Relaxed structures from a DFT study of COH adsorbed on Si/Ti-terminated C54-TiSi2(131) (axes a < b < c)

They can include metastable forms and reference structures, such as a clean host or a free molecule. Learned potentials proposed many of the starting structures, and made any amorphous part.

A slab (CHOSi48Ti24), relaxed in rev-vdW-DF2 with the first 36 atoms held:
75
Lattice="11.2998 0 0 -0.3276 9.7828 0 0 0 22.5" pbc="T T F"
Ti 2.534 0.134 6.02
Si -0.004 1.211 6
Si 8.731 2.317 6.04
Ti 6.192 3.394 6.02
Si 3.653 4.472 6
Si 1.088 5.578 6.04
Ti 9.849 6.655 6.02
Si 7.311 7.733 6
Si 4.746 8.839 6.04
Si 6.667 0.95 6.576
Si 4.103 2.057 6.615
Ti 1.564 3.134 6.596
Si 10.325 4.211 6.576
Si 7.76 5.317 6.615
Ti 5.221 6.395 6.596
Si 2.682 7.472 6.576
Si 0.117 8.578 6.615
Ti 8.879 9.656 6.596
Si 4.083 0.167 8.302
Si 1.518 1.274 8.342
Ti 10.279 2.351 8.322
Si 7.74 3.428 8.302
Si 5.175 4.535 8.342
Ti 2.636 5.612 8.322
Si 0.098 6.689 8.302
Si 8.832 7.796 8.342
Ti 6.294 8.873 8.322
Si 8.189 1.013 8.918
Ti 5.651 2.09 8.898
Si 3.112 3.168 8.878
Si 0.547 4.274 8.918
Ti 9.308 5.351 8.898
Si 6.769 6.428 8.878
Si 4.204 7.535 8.918
Ti 1.666 8.612 8.898
Si 10.427 9.69 8.878
Si 0.508 2.38 10.615
Si 4.166 5.653 10.621
Si 7.842 8.904 10.606
Si 5.591 0.243 10.657
Ti 3.035 1.321 10.659
Si 9.256 3.519 10.677
Ti 6.701 4.588 10.673
Si 1.613 6.774 10.678
Ti 10.363 7.839 10.669
Si 7.201 2.143 11.165
Ti 2.081 4.3 11.219
Si 10.88 5.407 11.183
Ti 5.738 7.556 11.227
Si 3.233 8.663 11.185
Ti 9.708 1.054 11.272
Si 4.589 3.27 11.262
Si 8.263 6.522 11.289
Si 0.614 9.781 11.289
Si 4.623 1.28 12.814
Ti 7.134 0.301 12.949
Ti 10.83 3.548 12.877
Si 8.324 4.555 12.914
Ti 3.16 6.791 12.886
Si 0.698 7.788 12.899
Si 9.334 8.941 12.939
Si 1.993 2.461 12.98
Si 5.638 5.702 12.961
Si 0.044 1.032 13.501
Ti 6.202 3.189 13.524
Si 3.612 4.296 13.503
Si 1.116 5.369 13.549
Ti 9.868 6.513 13.462
Si 7.293 7.53 13.488
Si 4.736 8.649 13.525
Ti 2.221 9.77 13.451
Si 8.899 2.174 13.569
C 7.389 1.608 14.462
O 6.752 2.392 15.475
H 6.046 1.844 15.875

A slab (CHOSi48Ti24), relaxed in rev-vdW-DF2 with the first 36 atoms held:
75
Lattice="11.2998 0 0 -0.3276 9.7828 0 0 0 22.5" pbc="T T F"
Ti 2.534 0.134 6.02
Si -0.004 1.211 6
Si 8.731 2.317 6.04
Ti 6.192 3.394 6.02
Si 3.653 4.472 6
Si 1.088 5.578 6.04
Ti 9.849 6.655 6.02
Si 7.311 7.733 6
Si 4.746 8.839 6.04
Si 6.667 0.95 6.576
Si 4.103 2.057 6.615
Ti 1.564 3.134 6.596
Si 10.325 4.211 6.576
Si 7.76 5.317 6.615
Ti 5.221 6.395 6.596
Si 2.682 7.472 6.576
Si 0.117 8.578 6.615
Ti 8.879 9.656 6.596
Si 4.083 0.167 8.302
Si 1.518 1.274 8.342
Ti 10.279 2.351 8.322
Si 7.74 3.428 8.302
Si 5.175 4.535 8.342
Ti 2.636 5.612 8.322
Si 0.098 6.689 8.302
Si 8.832 7.796 8.342
Ti 6.294 8.873 8.322
Si 8.189 1.013 8.918
Ti 5.651 2.09 8.898
Si 3.112 3.168 8.878
Si 0.547 4.274 8.918
Ti 9.308 5.351 8.898
Si 6.769 6.428 8.878
Si 4.204 7.535 8.918
Ti 1.666 8.612 8.898
Si 10.427 9.69 8.878
Ti 3.057 1.314 10.637
Si 0.51 2.375 10.646
Si 4.183 5.663 10.61
Si 7.817 8.904 10.592
Si 5.583 0.258 10.672
Si 9.261 3.514 10.69
Ti 6.715 4.587 10.688
Si 1.608 6.794 10.689
Ti 10.359 7.834 10.671
Ti 9.712 1.038 11.237
Si 7.219 2.136 11.17
Ti 2.091 4.336 11.178
Si 10.882 5.382 11.188
Ti 5.736 7.577 11.242
Si 3.244 8.673 11.19
Si 0.64 9.757 11.235
Si 4.615 3.268 11.252
Si 8.256 6.525 11.314
Si 2.172 2.525 12.8
Ti 7.11 0.251 12.87
Si 4.662 1.29 12.922
Ti 10.856 3.477 12.937
Ti 3.157 6.807 12.878
Si 0.684 7.826 12.946
Si 9.237 8.86 12.915
Si 8.352 4.544 12.962
Si 5.643 5.717 12.96
Ti 6.184 3.267 13.423
Ti 2.488 0.071 13.51
Si 3.619 4.367 13.543
Si 1.118 5.388 13.479
Ti 9.892 6.481 13.468
Si 4.704 8.678 13.537
Si 8.596 2.187 13.572
Si 7.241 7.571 13.571
Si 10.648 0.986 13.71
C 1.054 1.643 14.005
O 1.733 1.26 15.257
H 2.338 1.986 15.526

A slab (CHOSi48Ti24), relaxed in rev-vdW-DF2 with the first 36 atoms held:
75
Lattice="11.2998 0 0 -0.3276 9.7828 0 0 0 22.5" pbc="T T F"
Ti 2.534 0.134 6.02
Si -0.004 1.211 6
Si 8.731 2.317 6.04
Ti 6.192 3.394 6.02
Si 3.653 4.472 6
Si 1.088 5.578 6.04
Ti 9.849 6.655 6.02
Si 7.311 7.733 6
Si 4.746 8.839 6.04
Si 6.667 0.95 6.576
Si 4.103 2.057 6.615
Ti 1.564 3.134 6.596
Si 10.325 4.211 6.576
Si 7.76 5.317 6.615
Ti 5.221 6.395 6.596
Si 2.682 7.472 6.576
Si 0.117 8.578 6.615
Ti 8.879 9.656 6.596
Si 4.083 0.167 8.302
Si 1.518 1.274 8.342
Ti 10.279 2.351 8.322
Si 7.74 3.428 8.302
Si 5.175 4.535 8.342
Ti 2.636 5.612 8.322
Si 0.098 6.689 8.302
Si 8.832 7.796 8.342
Ti 6.294 8.873 8.322
Si 8.189 1.013 8.918
Ti 5.651 2.09 8.898
Si 3.112 3.168 8.878
Si 0.547 4.274 8.918
Ti 9.308 5.351 8.898
Si 6.769 6.428 8.878
Si 4.204 7.535 8.918
Ti 1.666 8.612 8.898
Si 10.427 9.69 8.878
Si 0.518 2.397 10.594
Si 7.837 8.923 10.622
Si 5.612 0.253 10.67
Ti 3.05 1.316 10.669
Si 9.244 3.516 10.663
Ti 6.698 4.592 10.675
Si 4.154 5.652 10.663
Si 1.599 6.777 10.702
Ti 10.363 7.859 10.699
Ti 9.731 1.054 11.219
Si 7.224 2.158 11.176
Si 4.623 3.248 11.201
Si 10.851 5.406 11.156
Ti 5.759 7.567 11.188
Si 3.239 8.654 11.172
Si 0.949 0.022 11.273
Ti 2.066 4.308 11.286
Si 8.259 6.531 11.272
Ti 10.788 3.517 12.846
Ti 7.147 0.305 12.878
Si 4.674 1.32 12.913
Si 1.948 2.415 12.923
Si 8.343 4.56 12.901
Si 5.682 5.729 12.936
Si 0.676 7.841 12.897
Ti 3.149 6.84 12.97
Si 9.287 9.013 12.99
Ti 2.569 0.006 13.445
Ti 6.217 3.272 13.426
Ti 9.838 6.546 13.43
Si 4.799 8.689 13.433
Si 11.248 1.055 13.521
Si 8.742 2.136 13.529
Si 7.278 7.601 13.479
Si 3.708 4.093 13.56
Si 0.93 5.405 13.636
C 2.608 5.314 14.439
O 3.078 6.423 15.193
H 4.017 6.281 15.45

A slab (CHOSi48Ti24), relaxed in rev-vdW-DF2 with the first 36 atoms held:
75
Lattice="11.2998 0 0 -0.3276 9.7828 0 0 0 22.5" pbc="T T F"
Ti 2.534 0.134 6.02
Si -0.004 1.211 6
Si 8.731 2.317 6.04
Ti 6.192 3.394 6.02
Si 3.653 4.472 6
Si 1.088 5.578 6.04
Ti 9.849 6.655 6.02
Si 7.311 7.733 6
Si 4.746 8.839 6.04
Si 6.667 0.95 6.576
Si 4.103 2.057 6.615
Ti 1.564 3.134 6.596
Si 10.325 4.211 6.576
Si 7.76 5.317 6.615
Ti 5.221 6.395 6.596
Si 2.682 7.472 6.576
Si 0.117 8.578 6.615
Ti 8.879 9.656 6.596
Si 4.083 0.167 8.302
Si 1.518 1.274 8.342
Ti 10.279 2.351 8.322
Si 7.74 3.428 8.302
Si 5.175 4.535 8.342
Ti 2.636 5.612 8.322
Si 0.098 6.689 8.302
Si 8.832 7.796 8.342
Ti 6.294 8.873 8.322
Si 8.189 1.013 8.918
Ti 5.651 2.09 8.898
Si 3.112 3.168 8.878
Si 0.547 4.274 8.918
Ti 9.308 5.351 8.898
Si 6.769 6.428 8.878
Si 4.204 7.535 8.918
Ti 1.666 8.612 8.898
Si 10.427 9.69 8.878
Si 0.512 2.381 10.613
Si 4.164 5.655 10.622
Si 7.836 8.905 10.611
Si 5.592 0.242 10.659
Ti 3.035 1.322 10.656
Si 9.257 3.52 10.681
Ti 6.7 4.589 10.681
Si 1.612 6.777 10.678
Ti 10.36 7.843 10.675
Ti 9.717 1.049 11.249
Si 7.199 2.141 11.157
Ti 2.079 4.303 11.213
Si 10.878 5.412 11.181
Ti 5.737 7.555 11.23
Si 3.233 8.665 11.185
Si 0.945 -0.001 11.288
Si 4.585 3.272 11.254
Si 8.261 6.521 11.299
Si 4.617 1.284 12.806
Ti 10.84 3.558 12.876
Si 8.325 4.555 12.932
Ti 3.162 6.795 12.884
Si 0.7 7.793 12.902
Si 9.328 8.952 12.942
Ti 7.124 0.34 12.981
Si 2.001 2.464 12.976
Si 5.646 5.701 12.972
Si 0.048 1.036 13.497
Si 8.943 2.141 13.512
Ti 6.197 3.186 13.514
Si 3.603 4.304 13.487
Ti 9.866 6.52 13.46
Si 7.287 7.554 13.493
Si 4.735 8.652 13.52
Ti 2.223 9.772 13.455
Si 1.118 5.38 13.55
C 7.441 1.635 14.483
O 6.853 2.492 15.467
H 7.529 3.067 15.886

A slab (CHOSi48Ti24), relaxed in rev-vdW-DF2 with the first 36 atoms held:
75
Lattice="11.2998 0 0 -0.3276 9.7828 0 0 0 22.5" pbc="T T F"
Ti 2.534 0.134 6.02
Si -0.004 1.211 6
Si 8.731 2.317 6.04
Ti 6.192 3.394 6.02
Si 3.653 4.472 6
Si 1.088 5.578 6.04
Ti 9.849 6.655 6.02
Si 7.311 7.733 6
Si 4.746 8.839 6.04
Si 6.667 0.95 6.576
Si 4.103 2.057 6.615
Ti 1.564 3.134 6.596
Si 10.325 4.211 6.576
Si 7.76 5.317 6.615
Ti 5.221 6.395 6.596
Si 2.682 7.472 6.576
Si 0.117 8.578 6.615
Ti 8.879 9.656 6.596
Si 4.083 0.167 8.302
Si 1.518 1.274 8.342
Ti 10.279 2.351 8.322
Si 7.74 3.428 8.302
Si 5.175 4.535 8.342
Ti 2.636 5.612 8.322
Si 0.098 6.689 8.302
Si 8.832 7.796 8.342
Ti 6.294 8.873 8.322
Si 8.189 1.013 8.918
Ti 5.651 2.09 8.898
Si 3.112 3.168 8.878
Si 0.547 4.274 8.918
Ti 9.308 5.351 8.898
Si 6.769 6.428 8.878
Si 4.204 7.535 8.918
Ti 1.666 8.612 8.898
Si 10.427 9.69 8.878
Si 0.521 2.401 10.622
Si 4.176 5.657 10.593
Si 5.584 0.257 10.705
Ti 3.047 1.337 10.704
Si 9.267 3.514 10.671
Ti 6.706 4.58 10.672
Si 1.601 6.776 10.66
Ti 10.359 7.849 10.666
Si 7.815 8.912 10.663
Ti 9.74 1.048 11.197
Si 7.222 2.131 11.17
Ti 2.089 4.314 11.22
Si 10.882 5.417 11.177
Si 8.286 6.507 11.196
Si 3.21 8.666 11.152
Si 0.94 0.01 11.275
Si 4.606 3.281 11.271
Ti 5.724 7.571 11.281
Ti 3.138 6.774 12.84
Si 4.665 1.322 12.925
Ti 10.803 3.565 12.879
Si 8.33 4.596 12.918
Si 5.605 5.688 12.926
Si 0.7 7.818 12.892
Si 9.349 8.979 12.921
Ti 7.144 0.315 12.974
Si 1.969 2.492 12.992
Ti 2.519 0.023 13.426
Si 8.768 2.192 13.43
Ti 6.228 3.277 13.43
Ti 9.877 6.534 13.431
Si -0.037 1.081 13.484
Si 3.61 4.315 13.519
Si 1.099 5.393 13.53
Si 7.37 7.379 13.56
Si 4.574 8.659 13.621
C 6.247 8.577 14.438
O 6.802 9.644 15.197
H 6.407 0.373 15.62
